Relaxed surfaces of Sm3La5O12 (P3m1)

Miller indices refer to the conventional cell with roughly a = 7.7 Å, c = 6.1 Å. A slab's termination, or an adsorbate's site, needn't be the most stable one. Unless it was free, the lattice is the bulk crystal's, which may come from another functional.

A (02-21) slab (20 La, 48 O and 12 Sm atoms), relaxed in r2SCAN with the first 32 atoms held:
80
Lattice="7.7571 0 0 -3.8786 13.845 0 0 0 26.3376" pbc="T T F"
Sm 0 5.508 11.509
La 3.879 5.475 11.467
Sm -1.957 12.445 11.482
Sm 1.957 12.445 11.482
O 0 10.503 11.696
O 3.879 10.599 11.673
O 1.881 3.627 11.761
O 5.876 3.627 11.761
La 0 1.826 12.003
La 3.879 1.792 12.015
La -1.916 8.734 11.98
La 1.916 8.734 11.98
O 1.942 0.618 12.615
O 5.815 0.618 12.615
O 0 7.543 12.611
O 3.879 7.595 12.644
O 0 4.933 13.728
O 3.879 4.886 13.748
O -1.904 11.838 13.694
O 1.904 11.838 13.694
Sm 1.921 3.893 14.419
Sm 5.836 3.893 14.419
Sm 0 10.8 14.446
La 3.879 10.767 14.404
O 0 2.046 14.61
O 3.879 1.951 14.633
O -1.881 8.92 14.698
O 1.881 8.92 14.698
La 1.963 0.182 14.917
La 5.795 0.182 14.917
La 0 7.118 14.94
La 3.879 7.085 14.952
O 1.903 1.302 7.95
O 5.854 1.302 7.95
O 0 8.185 7.979
O 3.879 8.196 7.977
La 3.879 0.216 8.559
Sm 0 0.266 8.646
Sm -1.947 7.187 8.62
Sm 1.947 7.187 8.62
O 3.879 5.148 8.922
La 1.92 3.42 9.043
La 5.838 3.42 9.043
O 0 5.08 8.988
O -1.972 12.045 9.002
O 1.972 12.045 9.002
La 0 10.316 9.087
La 3.879 10.354 9.064
O 0 2.26 9.73
O 3.879 2.297 9.746
O -1.939 9.181 9.723
O 1.939 9.181 9.723
O 1.904 6.595 10.794
O 5.853 6.595 10.794
O 0 13.481 10.82
O 3.879 13.516 10.819
O 1.938 5.893 15.61
O 5.819 5.893 15.61
O 0 12.801 15.578
O 3.879 12.858 15.669
O 1.939 3.293 16.598
O 5.818 3.293 16.598
O 0 10.247 16.619
O 3.879 10.167 16.645
Sm 3.879 2.225 17.24
Sm -1.893 9.167 17.25
Sm 1.893 9.167 17.25
La 0 2.22 17.306
O 2.126 0.501 17.484
O 5.631 0.501 17.484
O 3.879 7.36 17.467
O 0 7.504 17.471
La 1.969 5.371 17.86
La 5.788 5.371 17.86
La 3.879 12.194 17.897
La 0 12.355 17.853
O 0 4.237 18.45
O 3.879 4.181 18.451
O -1.94 11.096 18.45
O 1.94 11.096 18.45

A (11-20) slab (15 La, 36 O and 9 Sm atoms), relaxed in r2SCAN:
60
Lattice="6.053 0 0 0 13.4357 0 0 0 27.3116" pbc="T T F"
O 3.775 7.862 7.735
O 2.161 5.527 7.872
La 4.545 5.454 7.983
Sm 1.591 7.55 7.96
O 5.797 3.617 8.32
O 5.96 6.761 9.581
O 1.875 8.954 9.64
Sm 1.495 4.272 9.746
La 4.385 9.003 9.672
O 3.735 11.183 9.697
O 2.315 2.202 9.8
La 4.66 2.166 9.771
O 3.806 4.533 9.88
La 1.448 11.408 9.918
O 0.086 13.407 10.199
O 0.001 3.273 11.579
O 3.762 7.927 11.6
Sm 1.564 1.158 11.659
La 4.509 5.642 11.7
O 1.963 5.672 11.689
Sm 1.434 7.897 11.71
O 0.072 10.106 11.701
La 4.591 12.328 11.72
O 3.876 1.11 11.785
O 2.149 12.316 11.784
La 4.595 2.191 13.656
O 2.041 2.266 13.656
La 1.451 4.485 13.656
O 3.904 4.519 13.656
O 5.935 6.885 13.656
O 2.049 8.913 13.656
La 4.514 8.958 13.656
O 3.827 11.121 13.656
Sm 1.509 11.195 13.656
O 6.013 13.314 13.656
O 3.876 1.11 15.526
O 2.149 12.316 15.528
La 4.509 5.642 15.611
O 1.963 5.672 15.622
Sm 1.434 7.897 15.601
O 0.072 10.106 15.61
La 4.591 12.328 15.591
Sm 1.564 1.158 15.653
O 0.001 3.273 15.733
O 3.762 7.927 15.712
O 0.086 13.407 17.112
O 3.806 4.533 17.431
La 1.448 11.408 17.394
O 2.315 2.202 17.511
La 4.66 2.166 17.54
Sm 1.495 4.272 17.566
La 4.385 9.003 17.639
O 3.735 11.183 17.614
O 5.96 6.761 17.731
O 1.875 8.954 17.671
O 5.797 3.617 18.991
La 4.545 5.454 19.329
O 2.161 5.527 19.44
Sm 1.591 7.55 19.351
O 3.775 7.862 19.577

A (0001) slab (10 La, 24 O and 6 Sm atoms), relaxed in r2SCAN with the first 16 atoms held:
40
Lattice="7.7571 0 0 -3.8786 6.7179 0 0 0 26.0059" pbc="T T F"
La 3.879 2.239 11.509
Sm 0 2.26 11.558
Sm -1.921 5.588 11.558
Sm 1.921 5.588 11.558
O 1.904 1.099 12.101
O 5.854 1.099 12.101
O 0 4.479 12.133
O 3.879 4.52 12.101
O 0 2.236 13.873
O 3.879 2.239 13.934
O -1.942 5.6 13.873
O 1.942 5.6 13.873
La 1.916 1.106 14.608
La 5.841 1.106 14.608
La 0 4.479 14.631
La 3.879 4.505 14.608
O 0 2.223 7.888
O -1.953 5.606 7.888
O 1.953 5.606 7.888
O 3.879 2.239 8.045
La 1.908 1.101 8.567
La 5.849 1.101 8.567
La 0 4.479 8.569
La 3.879 4.515 8.567
O 0 0 10.035
O -1.855 3.408 10.114
O 1.855 3.408 10.114
O 0 6.62 10.114
O 0 0 16.036
O -1.85 3.411 16.164
O 1.85 3.411 16.164
O 0 6.614 16.164
Sm 0 2.278 17.605
Sm -1.906 5.579 17.605
Sm 1.906 5.579 17.605
La 3.879 2.239 17.66
O 1.896 1.094 18.174
O 5.862 1.094 18.174
O 3.879 4.529 18.174
O 0 4.479 18.299

A (01-11) slab (15 La, 36 O and 9 Sm atoms), relaxed in r2SCAN with the first 26 atoms held:
60
Lattice="7.7571 0 0 -3.8786 9.0426 0 0 0 29.1221" pbc="T T F"
O 0 4.944 12.212
O 3.879 4.983 12.259
O 0 8.041 12.308
O 3.879 8.139 12.317
O 0 2.113 12.42
O 3.879 2.061 12.424
Sm 1.921 0.905 12.736
Sm 5.836 0.905 12.736
La 0 3.786 14.276
La 3.879 3.75 14.277
O 1.942 2.445 14.464
O 5.815 2.445 14.464
O -1.881 5.569 14.633
O 1.881 5.569 14.633
O -1.904 8.654 14.631
O 1.904 8.654 14.631
Sm 0 7.429 15.005
La 3.879 7.411 14.955
La 1.963 1.285 16.499
La 5.795 1.285 16.499
O 0 8.996 16.708
O 3.879 3.05 16.805
O 0 3.148 16.814
O 3.879 9.034 16.756
O 3.879 6.113 16.921
O 0 6.165 16.917
O 3.879 7.465 7.992
O 0 6.955 8.053
O 3.879 4.565 8.207
Sm -2.131 6.063 8.312
Sm 2.131 6.063 8.312
La 0 8.68 9.777
La 3.879 8.911 9.803
O -1.979 7.5 10.048
O 1.979 7.5 10.048
O -1.797 4.646 10.11
O 1.797 4.646 10.11
O 1.911 1.426 10.232
O 5.846 1.426 10.232
La 3.879 3.37 10.242
Sm 0 3.363 10.581
La -1.929 6.262 11.991
La 1.929 6.262 11.991
Sm -1.911 4.984 17.171
Sm 1.911 4.984 17.171
La 0 7.887 18.685
La 3.879 7.718 18.89
O 2.102 0.709 19.018
O 5.655 0.709 19.018
O 1.971 3.656 19.031
O 5.787 3.656 19.031
O -1.855 6.473 19.016
O 1.855 6.473 19.016
Sm 3.879 2.383 19.264
La 0 2.457 19.361
La -2.101 5.067 20.928
La 2.101 5.067 20.928
O 3.879 6.57 21.007
O 3.879 3.622 21.139
O 0 3.967 21.114
